Relaxed point defects in In4P3N9 (P21)

Each is one defect in a periodic cell, named by the atoms that it adds and removes. Nearby atoms may have rearranged, and its site needn't be the most stable one. Unless it was free, the lattice is the bulk crystal's, which may come from another functional.

Sn in place of one In atom (In31N72P24Sn, charge +1), relaxed in r2SCAN:
128
Lattice="5.7773 -9.6628 0.0769 5.7773 9.6628 0.0769 -2.6786 0 15.065" pbc="T T T"
N 6.141 -5.59 0.603
N 2.043 -2.789 0.613
N 6.142 -0.762 0.609
N 2.042 2.026 0.635
N 6.143 4.072 0.602
N 6.133 8.909 0.604
N 7.825 -2.806 0.707
N 7.827 2.023 0.708
P 6.269 -7.283 0.849
P 6.272 -2.454 0.846
P 6.277 2.376 0.846
P 6.267 7.215 0.836
In 2.42 -0.051 1.073
In 8.194 4.804 1.14
In 8.202 -4.877 1.155
In 8.202 -0.048 1.179
N 5.572 -7.63 2.237
N 5.575 -2.803 2.233
N 5.583 2.029 2.234
N 5.578 6.863 2.227
In 5.212 -4.914 2.606
In 5.217 -0.083 2.624
In 5.224 4.755 2.612
In 10.992 -0.082 2.709
N 3.23 -5.292 2.91
N 3.231 -0.445 2.93
N 3.245 4.343 2.934
N 9.013 -0.476 3.04
N 6.623 -5.203 4.123
N 0.844 -0.384 4.063
N 6.611 -0.397 4.139
N 6.624 4.463 4.129
P 2.419 4.802 4.245
In 6.256 -7.328 4.322
P 2.427 -4.866 4.252
In 6.252 -2.519 4.329
P 2.419 -0.041 4.271
In 6.273 2.337 4.31
In 6.268 7.15 4.321
P 8.182 -0.063 4.371
N 2.512 -3.243 4.572
N 8.29 -3.244 4.626
N 2.483 1.584 4.606
N 8.262 1.561 4.685
N 3.02 -5.664 5.552
N 3.015 -0.829 5.579
N 2.991 4.005 5.588
N 8.728 -0.873 5.707
P 3.288 -2.459 5.821
P 3.3 2.361 5.816
P 3.287 7.17 5.814
N 4.863 -7.666 5.871
N 4.866 -2.832 5.894
N 4.873 2.016 5.86
P 9.068 2.38 5.89
N 4.867 6.841 5.878
N 2.534 -2.772 7.226
N 8.304 -2.921 7.28
N 2.574 2.104 7.254
N 8.335 2.097 7.314
In 0.366 -2.474 7.499
In 0.348 2.237 7.51
In 2.728 -4.919 7.609
In 6.135 -2.46 7.587
In 2.754 -0.089 7.636
In 6.147 2.315 7.576
Sn 2.67 4.672 7.605
In 8.532 -0.017 7.718
N 0.556 -0.318 7.91
N 6.38 -5.268 8.01
N 6.354 -0.343 7.991
N 6.314 4.461 7.96
N 4.03 -5.243 9.302
N 4.022 -0.426 9.337
P -0.188 -0.042 9.336
N 3.956 4.449 9.269
N 4.01 9.249 9.339
P 5.601 -4.889 9.41
P 5.595 -0.043 9.403
P 5.569 4.794 9.354
N 5.905 -3.266 9.624
N 0.074 1.579 9.594
N 5.855 1.582 9.644
N 5.837 6.411 9.623
N 0.609 -0.85 10.548
N 6.39 -0.838 10.629
N 0.588 3.994 10.581
N 6.311 4.004 10.616
In 2.602 -4.965 10.858
P 0.675 -2.477 10.859
P 6.472 -2.463 10.945
In 2.618 -0.094 10.889
P 0.678 2.369 10.892
P 6.434 2.386 10.946
In 2.604 4.737 10.912
In 8.383 -0.055 10.96
N 2.248 -2.837 11.052
N 2.262 2.037 11.076
N 8.03 2.089 11.141
N 2.266 6.858 11.083
N -0.133 -2.881 12.206
N -0.124 1.948 12.235
N 5.648 -2.876 12.279
N 5.65 1.953 12.295
In 3.666 -7.323 12.599
In 3.653 -2.525 12.562
In 3.662 2.313 12.601
In 3.666 7.196 12.582
N 3.296 -5.211 12.968
N 3.295 -0.404 12.973
N 3.301 4.428 12.975
N 3.282 9.298 12.971
In 0.689 -2.455 14.054
In 6.453 -2.451 14.137
In 0.689 2.371 14.085
In 6.457 2.378 14.15
P 2.613 -4.865 14.362
P 2.616 -0.045 14.367
P 8.38 -0.028 14.448
P 2.615 4.795 14.361
N 1.062 -5.212 14.515
N 1.064 -0.387 14.52
N 1.064 4.447 14.52
N 2.743 -7.999 14.608
N 2.751 -3.173 14.601
N 6.832 -0.381 14.606
N 2.753 1.651 14.606
N 2.748 6.492 14.592

Sn in place of one In atom (In31N72P24Sn, charge -1), relaxed in r2SCAN:
128
Lattice="5.7773 -9.6628 0.0769 5.7773 9.6628 0.0769 -2.6786 0 15.065" pbc="T T T"
N 2.04 2.157 0.494
N 6.021 -5.612 0.641
N 7.768 -2.928 0.645
N 0.396 -0.76 0.586
N 6.151 -0.783 0.647
N 2.013 -2.9 0.655
N 7.796 2.088 0.74
P 6.231 -7.307 0.791
N 6.026 4.048 0.785
P 6.258 -2.48 0.861
P 6.208 2.346 0.909
P 6.282 7.218 0.937
In 8.174 -5.049 1.041
In 2.428 0.139 1.084
In 8.156 4.66 1.093
In 8.176 0.014 1.155
N 5.625 -7.737 2.191
N 5.573 -2.766 2.271
N 5.587 1.905 2.303
N 5.613 6.973 2.374
In 5.154 -4.859 2.612
In 5.19 -0.191 2.659
In 10.975 -0.172 2.716
In 5.184 4.885 2.695
N 3.186 -5.29 2.914
N 3.166 -0.473 2.92
N 3.227 4.327 2.858
N 8.963 -0.433 3.001
N 6.601 -5.205 4.07
N 0.798 -0.33 4.133
N 6.592 -0.411 4.2
N 6.58 4.444 4.169
P 2.401 4.798 4.153
In 6.243 -7.356 4.266
P 2.377 -4.868 4.255
P 2.388 -0.043 4.28
In 6.204 2.323 4.319
In 6.289 -2.538 4.351
P 8.162 -0.031 4.35
N 8.34 -3.238 4.512
N 2.506 1.59 4.544
In 6.246 7.215 4.462
N 2.462 -3.242 4.566
N 8.212 1.591 4.665
N 2.931 4.002 5.504
N 2.988 -5.65 5.553
N 2.982 -0.842 5.586
N 8.83 -0.805 5.63
N 4.827 -7.676 5.799
N 4.828 -2.831 5.832
P 3.254 -2.478 5.809
P 9.025 -2.443 5.825
P 3.252 2.363 5.801
N 4.83 2.048 5.899
P 9.039 2.395 5.855
N 4.801 6.811 5.952
N 8.075 -2.804 7.08
N 2.54 -2.838 7.222
N 2.463 2.061 7.181
N 8.324 2.117 7.298
Sn 2.4 4.775 7.378
In 0.271 2.25 7.456
In 0.359 -2.618 7.589
In 5.971 -2.359 7.55
In 6.109 2.376 7.602
In 2.697 -4.994 7.66
In 2.706 -0.078 7.658
In 8.526 -0.018 7.722
N 6.06 -5.208 7.755
N 0.573 -0.439 7.9
N 6.339 -0.303 7.969
N 6.237 4.49 8.102
P 5.554 -4.898 9.276
N 4.021 -0.298 9.336
P -0.141 -0.075 9.315
N 4.059 9.181 9.305
N 3.998 -5.249 9.363
P 5.614 0.005 9.4
N 0.143 1.559 9.51
N 5.897 -3.268 9.557
N 6.005 1.595 9.635
N 0.281 -3.282 9.672
P 5.824 4.735 9.679
In 2.614 5.157 9.97
N 0.721 4.01 10.34
N 4.425 4.307 10.269
N 0.655 -0.796 10.578
N 6.34 -0.844 10.613
N 6.894 3.888 10.607
P 0.745 2.417 10.793
P 6.412 -2.451 10.918
In 2.85 -4.707 10.985
P 0.775 -2.394 10.956
In 8.509 -0.367 11.045
In 2.716 -0.034 11.016
P 6.693 2.284 10.959
N 2.256 6.947 11.024
N 2.375 -2.638 11.17
N 2.256 2.024 11.182
N 8.148 1.71 11.252
In 3.92 3.071 11.897
N -0.142 2.08 12.112
N 5.672 2.001 12.193
N 5.659 -2.909 12.274
N -0.05 -2.836 12.26
In 3.675 -7.284 12.592
In 3.676 6.759 12.611
In 3.706 -2.455 12.773
N 3.357 -5.187 13.051
N 3.346 -0.401 13.072
N 3.318 8.975 13.058
N 3.489 4.658 13.21
In 0.831 2.357 13.897
In 0.624 -2.368 14.143
In 6.376 2.257 14.094
In 6.48 -2.489 14.162
P 2.541 -4.884 14.387
P 8.42 -0.132 14.449
P 2.64 0.011 14.423
N 1.082 4.419 14.437
N 2.753 -8.07 14.549
N 1.014 -5.305 14.451
P 2.623 4.815 14.51
N 6.84 -0.408 14.627
N 1.069 -0.335 14.555
N 2.643 -3.192 14.672
N 2.717 1.646 14.714
N 2.634 6.474 14.844

Sn in place of one In atom (In31N72P24Sn, atomic moments summing to 0.8 μB), loosely relaxed in r2SCAN:
128
Lattice="5.7773 -9.6628 0.0769 5.7773 9.6628 0.0769 -2.6786 0 15.065" pbc="T T T"
N 2.033 2.152 0.512
N 6.017 -5.615 0.637
N 2.011 -2.889 0.623
N 7.763 -2.934 0.642
N 0.385 -0.757 0.583
N 6.153 -0.789 0.658
N 6.059 4.048 0.718
P 6.226 -7.304 0.805
N 7.811 2.074 0.761
P 6.254 -2.486 0.869
P 6.222 2.345 0.886
P 6.278 7.217 0.913
In 8.175 -5.052 1.026
In 2.42 0.132 1.091
In 8.172 4.674 1.084
In 8.184 0.007 1.206
N 5.62 -7.74 2.207
N 5.575 -2.777 2.28
N 5.576 1.94 2.286
N 5.61 6.954 2.344
In 5.172 -4.872 2.611
In 5.201 4.853 2.645
In 5.192 -0.166 2.65
In 10.986 -0.18 2.729
N 3.228 4.363 2.844
N 3.199 -5.29 2.901
N 3.177 -0.473 2.923
N 8.982 -0.468 3.05
N 6.612 -5.211 4.081
N 0.815 -0.36 4.14
N 6.596 4.466 4.148
P 2.402 -4.863 4.242
N 6.589 -0.416 4.186
P 2.411 4.803 4.152
In 6.252 -7.355 4.262
In 6.272 -2.535 4.347
P 2.4 -0.058 4.284
In 6.233 2.339 4.294
P 8.155 -0.06 4.384
In 6.269 7.174 4.427
N 2.5 -3.241 4.576
N 8.316 -3.247 4.58
N 2.501 1.576 4.562
N 8.213 1.565 4.693
N 3.004 -5.657 5.54
N 2.978 3.999 5.482
N 3.013 -0.836 5.596
N 8.75 -0.858 5.703
N 4.837 -7.685 5.797
P 3.278 -2.474 5.828
P 3.286 2.366 5.771
P 3.274 7.177 5.8
N 4.854 -2.841 5.874
N 4.855 2.037 5.876
P 9.049 2.39 5.859
N 4.839 6.825 5.94
N 8.188 -2.911 7.203
N 2.544 -2.818 7.235
N 2.497 2.137 7.187
N 8.349 2.135 7.314
Sn 2.421 4.634 7.404
In 0.257 2.185 7.46
In 2.711 -4.972 7.635
In 0.372 -2.559 7.572
In 6.058 -2.392 7.563
In 6.132 2.374 7.578
In 2.731 -0.063 7.661
In 8.537 0.01 7.747
N 6.113 -5.255 7.816
N 0.577 -0.37 7.897
N 6.363 -0.326 7.98
N 6.269 4.493 8.055
P 5.564 -4.901 9.319
N 4.025 -0.292 9.335
P -0.144 -0.057 9.331
N 4.059 9.2 9.321
N 4.004 -5.224 9.355
P 5.616 0.007 9.394
N 0.129 1.574 9.536
N 5.957 -3.277 9.575
N 6.006 1.601 9.613
P 5.778 4.747 9.588
N 5.975 6.39 9.725
N 4.319 4.207 10.009
In 2.55 5.21 10.118
N 0.711 4.013 10.399
N 0.66 -0.803 10.563
N 6.328 -0.811 10.631
N 6.766 3.929 10.625
P 0.728 2.406 10.83
P 0.752 -2.404 10.935
P 6.402 -2.409 10.944
P 6.651 2.304 10.949
In 2.787 -4.757 10.96
In 8.498 -0.303 11.05
In 2.725 -0.056 11.028
N 2.35 -2.677 11.127
N 2.253 7.026 11.064
N 8.128 1.789 11.246
N 2.237 2.01 11.208
In 3.898 3.079 11.829
N -0.161 2.055 12.137
N 5.634 2.005 12.176
N 5.648 -2.888 12.281
N -0.065 -2.832 12.251
In 3.663 -7.275 12.62
In 3.675 6.856 12.673
In 3.671 -2.524 12.755
N 3.344 -5.161 13.036
N 3.335 -0.457 13.069
N 3.435 4.697 13.108
N 3.311 9.048 13.058
In 0.833 2.317 13.91
In 0.639 -2.35 14.127
In 6.343 2.239 14.082
In 6.457 -2.456 14.17
N 1.003 -5.32 14.435
P 2.526 -4.889 14.385
P 2.654 -0.005 14.419
N 1.078 4.393 14.422
P 2.613 4.81 14.449
P 8.41 -0.1 14.463
N 2.739 -8.051 14.563
N 6.828 -0.382 14.642
N 1.073 -0.32 14.563
N 2.63 -3.2 14.683
N 2.748 1.634 14.689
N 2.636 6.483 14.795

Sn in place of one In atom (In31N72P24Sn, charge +1), relaxed in HSE06:
128
Lattice="5.7773 -9.6628 0.0769 5.7773 9.6628 0.0769 -2.6786 0 15.065" pbc="T T T"
N 6.145 -5.597 0.604
N 2.036 -2.801 0.592
N 6.147 -0.769 0.608
N 2.036 2.014 0.608
N 6.148 4.064 0.6
N 6.137 8.902 0.605
N 7.818 -2.818 0.68
N 7.82 2.008 0.684
P 6.271 -7.289 0.843
P 6.273 -2.461 0.838
P 6.278 2.369 0.84
P 6.267 7.208 0.832
In 2.416 -0.045 1.077
In 8.194 4.809 1.142
In 8.2 -4.87 1.156
In 8.201 -0.044 1.178
N 5.596 -7.639 2.237
N 5.598 -2.813 2.231
N 5.604 2.02 2.234
N 5.598 6.854 2.228
In 5.223 -4.908 2.601
In 5.227 -0.076 2.618
In 5.231 4.759 2.604
In 11.004 -0.074 2.704
N 3.245 -5.265 2.904
N 3.246 -0.417 2.926
N 3.255 4.372 2.928
N 9.028 -0.451 3.03
N 0.857 -0.395 4.038
N 6.633 -5.214 4.102
N 6.627 -0.408 4.11
N 6.637 4.453 4.1
P 2.431 -4.866 4.246
P 2.42 4.799 4.243
In 6.261 -7.323 4.323
In 6.258 -2.513 4.326
P 2.422 -0.041 4.267
In 6.281 2.342 4.313
In 6.275 7.155 4.323
P 8.188 -0.065 4.362
N 8.283 -3.251 4.636
N 2.507 -3.247 4.58
N 2.477 1.58 4.616
N 8.259 1.556 4.689
N 3.005 -5.669 5.55
N 3.002 -0.833 5.58
N 2.978 4.004 5.593
N 8.723 -0.88 5.699
P 3.288 -2.459 5.821
P 3.299 2.364 5.819
P 3.289 7.167 5.814
N 4.869 -7.643 5.872
N 4.872 -2.81 5.893
N 4.876 2.038 5.861
P 9.066 2.379 5.889
N 4.872 6.857 5.879
N 2.532 -2.782 7.219
N 2.567 2.101 7.249
N 8.3 -2.933 7.272
N 8.329 2.086 7.306
In 0.372 -2.468 7.504
In 0.35 2.24 7.516
In 2.724 -4.916 7.604
In 6.136 -2.456 7.593
In 2.75 -0.079 7.634
In 6.149 2.32 7.58
Sn 2.67 4.677 7.602
In 8.526 -0.019 7.712
N 0.559 -0.325 7.917
N 6.394 -5.273 8.016
N 6.357 -0.351 7.999
N 6.318 4.453 7.966
N 4.03 -5.224 9.302
N 4.016 -0.401 9.339
P -0.19 -0.044 9.337
N 3.949 4.467 9.26
N 4.004 9.27 9.34
P 5.607 -4.89 9.407
P 5.596 -0.043 9.404
P 5.569 4.792 9.352
N 5.919 -3.272 9.626
N 0.087 1.573 9.597
N 5.871 1.577 9.646
N 5.846 6.406 9.624
N 0.614 -0.857 10.54
N 6.396 -0.842 10.623
N 0.598 3.99 10.573
N 6.319 4.001 10.608
In 2.598 -4.961 10.857
P 0.671 -2.48 10.866
In 2.608 -0.088 10.888
P 0.675 2.368 10.899
In 2.599 4.742 10.907
P 6.469 -2.464 10.951
In 8.377 -0.048 10.961
P 6.432 2.387 10.952
N 2.235 -2.849 11.08
N 2.248 2.025 11.106
N 2.254 6.847 11.112
N 8.018 2.08 11.168
N -0.148 -2.854 12.213
N -0.141 1.974 12.24
N 5.633 -2.852 12.284
N 5.637 1.979 12.3
In 3.655 -7.319 12.608
In 3.645 -2.519 12.57
In 3.653 2.322 12.607
In 3.656 7.202 12.591
N 3.276 -5.222 12.968
N 3.271 -0.415 12.974
N 3.278 4.42 12.974
N 3.262 9.29 12.972
In 0.688 -2.451 14.054
In 6.453 -2.447 14.134
In 0.691 2.375 14.081
In 6.459 2.382 14.148
P 2.612 -4.872 14.367
P 2.613 -0.053 14.373
P 2.613 4.788 14.367
N 1.068 -5.226 14.536
N 1.068 -0.4 14.544
P 8.379 -0.035 14.454
N 1.071 4.432 14.544
N 2.737 -8.007 14.609
N 2.744 -3.181 14.6
N 6.838 -0.396 14.627
N 2.747 1.642 14.605
N 2.741 6.484 14.593

Sn in place of one In atom (In31N72P24Sn, atomic moments summing to 0.8 μB), relaxed in HSE06:
128
Lattice="5.7773 -9.6628 0.0769 5.7773 9.6628 0.0769 -2.6786 0 15.065" pbc="T T T"
N 2.036 2.133 0.5
N 6.036 -5.623 0.632
N 2 -2.901 0.602
N 7.76 -2.941 0.628
N 0.387 -0.765 0.585
N 6.157 -0.796 0.655
N 7.804 2.057 0.732
N 6.067 4.043 0.716
P 6.236 -7.314 0.798
P 6.257 -2.493 0.861
P 6.226 2.341 0.883
P 6.274 7.21 0.912
In 8.18 -5.043 1.026
In 2.421 0.122 1.089
In 8.169 4.682 1.087
In 8.183 0.012 1.205
N 5.64 -7.744 2.202
N 5.591 -2.793 2.273
N 5.607 1.94 2.294
N 5.626 6.94 2.347
In 5.181 -4.872 2.596
In 5.204 -0.148 2.641
In 5.214 4.85 2.639
In 10.994 -0.171 2.722
N 3.24 4.39 2.841
N 3.212 -5.264 2.898
N 3.195 -0.442 2.923
N 8.996 -0.445 3.046
N 6.619 -5.224 4.056
N 0.825 -0.368 4.118
N 6.607 4.457 4.129
P 2.408 4.803 4.144
P 2.404 -4.864 4.24
N 6.6 -0.424 4.164
In 6.254 -7.352 4.261
In 6.271 -2.527 4.338
P 2.402 -0.057 4.281
In 6.242 2.343 4.306
P 8.159 -0.065 4.379
In 6.274 7.18 4.422
N 8.3 -3.253 4.591
N 2.493 -3.245 4.585
N 2.491 1.572 4.576
N 8.211 1.556 4.701
N 2.99 -5.664 5.542
N 2.96 3.994 5.478
N 2.995 -0.839 5.6
N 8.741 -0.865 5.703
N 4.841 -7.667 5.8
P 3.274 -2.472 5.83
P 3.282 2.366 5.777
P 3.271 7.174 5.799
N 4.856 -2.817 5.871
N 4.855 2.059 5.883
P 9.047 2.387 5.862
N 4.84 6.838 5.937
N 8.186 -2.927 7.198
N 2.54 -2.826 7.229
N 2.49 2.14 7.187
N 8.341 2.124 7.308
Sn 2.387 4.641 7.365
In 0.257 2.187 7.468
In 2.703 -4.968 7.632
In 0.378 -2.555 7.576
In 6.057 -2.385 7.565
In 6.134 2.382 7.59
In 2.725 -0.051 7.66
In 8.53 0.014 7.746
N 6.115 -5.261 7.821
N 0.579 -0.38 7.906
N 6.362 -0.332 7.988
N 6.273 4.489 8.063
N 3.997 -5.206 9.348
P 5.559 -4.896 9.317
N 4.017 -0.274 9.339
P -0.141 -0.057 9.335
N 4.056 9.224 9.326
P 5.613 0.008 9.395
N 0.146 1.57 9.537
N 5.954 -3.279 9.577
N 6.011 1.597 9.615
P 5.782 4.748 9.592
N 5.99 6.388 9.725
N 4.318 4.236 10.015
In 2.533 5.206 10.11
N 0.71 4.01 10.384
N 0.671 -0.808 10.559
N 6.329 -0.82 10.622
N 6.775 3.922 10.616
P 0.733 2.409 10.831
P 0.752 -2.407 10.942
P 6.403 -2.414 10.947
In 2.783 -4.758 10.962
In 2.712 -0.032 11.029
P 6.649 2.304 10.951
In 8.487 -0.306 11.052
N 2.248 7.011 11.064
N 2.339 -2.694 11.153
N 2.241 2.022 11.215
N 8.116 1.776 11.267
In 3.906 3.106 11.816
N -0.159 2.079 12.138
N 5.631 2.036 12.181
N 5.643 -2.868 12.29
N -0.08 -2.809 12.254
In 3.664 -7.283 12.619
In 3.664 6.849 12.668
In 3.668 -2.505 12.753
N 3.328 -5.186 13.031
N 3.307 -0.457 13.07
N 3.429 4.699 13.113
N 3.286 9.026 13.061
In 0.831 2.324 13.917
In 0.642 -2.36 14.127
In 6.352 2.252 14.084
In 6.459 -2.449 14.173
P 2.537 -4.897 14.387
P 2.643 -0.013 14.429
N 1.092 4.38 14.447
N 1.018 -5.33 14.466
P 8.405 -0.111 14.47
P 2.618 4.81 14.457
N 2.741 -8.062 14.563
N 1.074 -0.345 14.582
N 2.638 -3.208 14.675
N 6.832 -0.393 14.662
N 2.727 1.622 14.708
N 2.626 6.476 14.805

Sn in place of one In atom (In31N72P24Sn, charge -1), loosely relaxed in HSE06:
128
Lattice="5.7773 -9.6628 0.0769 5.7773 9.6628 0.0769 -2.6786 0 15.065" pbc="T T T"
N 2.042 2.135 0.487
N 6.039 -5.622 0.636
N 2.003 -2.912 0.626
N 7.766 -2.938 0.629
N 0.395 -0.769 0.584
N 6.155 -0.794 0.647
N 7.792 2.074 0.715
P 6.241 -7.317 0.788
N 6.039 4.04 0.781
P 6.261 -2.49 0.854
P 6.212 2.339 0.906
P 6.279 7.21 0.929
In 8.177 -5.042 1.049
In 2.425 0.129 1.082
In 8.156 4.666 1.099
In 8.172 0.02 1.158
N 5.647 -7.743 2.192
N 5.588 -2.782 2.265
N 5.618 1.903 2.311
N 5.628 6.962 2.37
In 5.166 -4.863 2.597
In 5.2 -0.177 2.649
In 10.983 -0.165 2.701
In 5.196 4.882 2.683
N 3.2 -5.267 2.908
N 3.184 -0.445 2.917
N 3.237 4.352 2.858
N 8.979 -0.409 2.997
N 6.607 -5.217 4.046
N 0.809 -0.339 4.106
N 6.592 4.437 4.142
P 2.381 -4.869 4.248
N 6.604 -0.421 4.172
P 2.398 4.798 4.152
In 6.246 -7.354 4.265
In 6.284 -2.528 4.343
P 2.392 -0.042 4.274
P 8.166 -0.033 4.345
In 6.212 2.332 4.323
N 8.321 -3.243 4.529
In 6.253 7.222 4.454
N 2.456 -3.246 4.574
N 2.498 1.588 4.553
N 8.207 1.584 4.673
N 2.912 3.999 5.508
N 2.976 -5.656 5.552
N 2.966 -0.845 5.587
N 8.813 -0.81 5.633
N 4.83 -7.66 5.803
N 4.831 -2.807 5.834
P 3.251 -2.476 5.81
P 9.023 -2.443 5.827
P 3.247 2.364 5.804
N 4.83 2.073 5.903
P 9.036 2.392 5.856
N 4.805 6.832 5.946
N 8.078 -2.807 7.082
N 2.535 -2.844 7.215
N 2.457 2.055 7.177
N 8.32 2.111 7.294
Sn 2.37 4.782 7.36
In 0.271 2.258 7.463
In 0.367 -2.611 7.591
In 5.982 -2.356 7.551
In 6.111 2.383 7.611
In 2.693 -4.985 7.654
In 2.701 -0.072 7.657
In 8.521 -0.01 7.724
N 6.051 -5.211 7.759
N 0.578 -0.445 7.914
N 6.343 -0.312 7.979
N 6.246 4.486 8.113
P 5.548 -4.893 9.275
N 4.018 -0.282 9.34
P -0.138 -0.076 9.321
N 4.057 9.204 9.315
N 3.989 -5.222 9.358
P 5.615 0.002 9.403
N 0.157 1.556 9.514
N 5.901 -3.27 9.553
N 6.013 1.589 9.64
N 0.295 -3.284 9.674
P 5.828 4.736 9.682
In 2.61 5.154 9.951
N 0.718 4.01 10.328
N 4.428 4.322 10.274
N 6.348 -0.851 10.608
N 0.668 -0.8 10.576
N 6.89 3.881 10.61
P 0.744 2.425 10.797
P 6.417 -2.455 10.916
In 2.838 -4.717 10.987
P 0.777 -2.396 10.962
In 2.708 -0.013 11.018
P 6.687 2.283 10.968
N 2.256 6.933 11.013
In 8.498 -0.366 11.05
N 2.366 -2.662 11.193
N 2.255 2.045 11.192
N 8.133 1.704 11.281
In 3.918 3.093 11.886
N -0.141 2.102 12.118
N 5.665 2.027 12.2
N 5.661 -2.882 12.281
N -0.067 -2.814 12.26
In 3.675 -7.293 12.594
In 3.669 6.751 12.609
In 3.707 -2.441 12.769
N 3.337 -5.208 13.043
N 3.316 -0.406 13.072
N 3.287 8.959 13.059
N 3.474 4.669 13.208
In 0.831 2.36 13.9
In 0.63 -2.379 14.139
In 6.381 2.271 14.089
In 6.483 -2.482 14.168
P 2.55 -4.895 14.388
P 2.63 -0.001 14.433
N 1.026 -5.315 14.483
P 8.412 -0.139 14.455
N 1.087 4.401 14.463
P 2.621 4.812 14.516
N 2.752 -8.079 14.551
N 1.07 -0.363 14.579
N 6.84 -0.415 14.649
N 2.653 -3.202 14.662
N 2.694 1.63 14.735
N 2.623 6.468 14.849
